Relaxed crystal structures

Cs2MnO4 (Cmc21), relaxed in r2SCAN+U:
{"group": "Cmc2_1", "cell": {"a": 6.251, "b": 11.508, "c": 8.336}, "sites": [["Cs", "4a", 0, 0.0312, 0], ["Cs", "4a", 0, 0.3487, 0.1828], ["Mn", "4a", 0, 0.3306, 0.7098], ["O", "4a", 0, 0.1879, 0.695], ["O", "4a", 0, 0.3887, 0.5303], ["O", "8b", 0.214, 0.3742, 0.8062]]}

NaMnO2 (C2/m), relaxed in PBE+U:
{"group": "C2/m", "cell": {"a": 5.818, "b": 2.902, "c": 5.897, "beta": 113.88}, "sites": [["Mn", "2a", 0, 0, 0], ["Na", "2d", 0, 0.5, 0.5], ["O", "4i", 0.2968, 0, 0.7936]]}

Mn2Pd5O12 (P2/m), relaxed in r2SCAN+U:
{"group": "P2/m", "cell": {"a": 5.29, "b": 9.196, "c": 5.364, "beta": 109.94}, "sites": [["Mn", "1a", 0, 0, 0], ["Mn", "1g", 0.5, 0, 0.5], ["Pd", "2i", 0, 0.3288, 0], ["Pd", "1e", 0.5, 0.5, 0], ["Pd", "2j", 0.5, 0.1656, 0], ["O", "2m", 0.7116, 0, 0.2193], ["O", "4o", 0.2438, 0.15, 0.203], ["O", "4o", 0.7323, 0.3314, 0.1919], ["O", "2n", 0.2288, 0.5, 0.1889]]}

Mn2TeO6 (P2), relaxed in r2SCAN+U:
{"group": "P2", "cell": {"a": 5.148, "b": 8.899, "c": 4.653, "beta": 90.69}, "sites": [["Mn", "1b", 0, 0, 0.5], ["Mn", "1a", 0, 0.3274, 0], ["Mn", "1c", 0.5, 0.8367, 0], ["Mn", "1c", 0.5, 0.4984, 0], ["Te", "1a", 0, 0.6738, 0], ["Te", "1c", 0.5, 0.1584, 0], ["O", "2e", 0.3632, -0.0031, 0.2264], ["O", "2e", 0.8219, 0.175, 0.2255], ["O", "2e", 0.8223, 0.8236, 0.2275], ["O", "2e", 0.8637, 0.5007, 0.2118], ["O", "2e", 0.3219, 0.6853, 0.2141], ["O", "2e", 0.3191, 0.3131, 0.212]]}

NaMn3O6 (C2/m), relaxed in r2SCAN+U:
{"group": "C2/m", "cell": {"a": 5.14, "b": 8.528, "c": 5.94, "beta": 108.26}, "sites": [["Mn", "2a", 0, 0, 0], ["Mn", "4g", 0, 0.3344, 0], ["Na", "2d", 0, 0.5, 0.5], ["O", "4i", 0.6944, 0, 0.1862], ["O", "8j", 0.2358, 0.1669, 0.1688]]}

Mg2Mn5O12 (P2/m), relaxed in r2SCAN+U:
{"group": "P2/m", "cell": {"a": 5.002, "b": 8.557, "c": 5.186, "beta": 109.86}, "sites": [["Mg", "1a", 0, 0, 0], ["Mg", "1g", 0.5, 0, 0.5], ["Mn", "2i", 0, 0.3319, 0], ["Mn", "1e", 0.5, 0.5, 0], ["Mn", "2j", 0.5, 0.1685, 0], ["O", "2m", 0.7083, 0, 0.2179], ["O", "4o", 0.2535, 0.1699, 0.2067], ["O", "4o", 0.7377, 0.3341, 0.195], ["O", "2n", 0.2333, 0.5, 0.1924]]}

Cu2Mn5O12 (P-1), relaxed in r2SCAN+U:
{"group": "P-1", "cell": {"a": 5.047, "b": 8.577, "c": 5.253, "alpha": 81.85, "beta": 108.54, "gamma": 89.63}, "sites": [["Cu", "1a", 0, 0, 0], ["Cu", "1f", 0.5, 0, 0.5], ["Mn", "2i", 0.0006, 0.3334, 0.0012], ["Mn", "1e", 0.5, 0.5, 0], ["Mn", "2i", 0.5034, 0.1688, -0.0093], ["O", "2i", 0.6815, 0.9816, 0.2309], ["O", "2i", 0.2481, 0.1495, 0.1963], ["O", "2i", 0.2321, 0.813, 0.1899], ["O", "2i", 0.732, 0.3164, 0.1925], ["O", "2i", 0.7321, 0.6483, 0.1935], ["O", "2i", 0.2312, 0.4847, 0.1906]]}

MnPd2O6 (P2/m), relaxed in r2SCAN+U:
{"group": "P2/m", "cell": {"a": 14.557, "b": 2.996, "c": 4.621, "beta": 102.29}, "sites": [["Mn", "1c", 0, 0, 0.5], ["Mn", "1e", 0.5, 0.5, 0], ["Pd", "2n", 0.1506, 0.5, 0.0962], ["Pd", "2m", 0.3281, 0, 0.05], ["O", "2n", 0.0677, 0.5, 0.3921], ["O", "2m", 0.2306, 0, 0.3023], ["O", "2n", 0.4096, 0.5, 0.2443], ["O", "2m", 0.5728, 0, 0.1929], ["O", "2n", 0.7523, 0.5, 0.1507], ["O", "2m", 0.9219, 0, 0.1159]]}

MnPd2O6 (Pm), relaxed in r2SCAN+U:
{"group": "Pm", "cell": {"a": 14.635, "b": 2.993, "c": 4.58, "beta": 101.09}, "sites": [["Mn", "1a", 0, 0, 0.5], ["Mn", "1b", 0.1434, 0.5, 0.0869], ["Pd", "1a", 0.3171, 0, 0.0598], ["Pd", "1b", 0.4956, 0.5, 0.0156], ["Pd", "1a", 0.6731, 0, 0.9627], ["Pd", "1b", 0.8496, 0.5, 0.9113], ["O", "1b", 0.0632, 0.5, 0.3645], ["O", "1a", 0.213, 0, 0.2889], ["O", "1b", 0.3959, 0.5, 0.2631], ["O", "1a", 0.5749, 0, 0.2157], ["O", "1b", 0.7525, 0.5, 0.1632], ["O", "1a", 0.9222, 0, 0.1167], ["O", "1b", 0.9336, 0.5, 0.613], ["O", "1a", 0.7708, 0, 0.7066], ["O", "1b", 0.5941, 0.5, 0.764], ["O", "1a", 0.4173, 0, 0.8146], ["O", "1b", 0.2397, 0.5, 0.8589], ["O", "1a", 0.0841, 0, 0.8685]]}
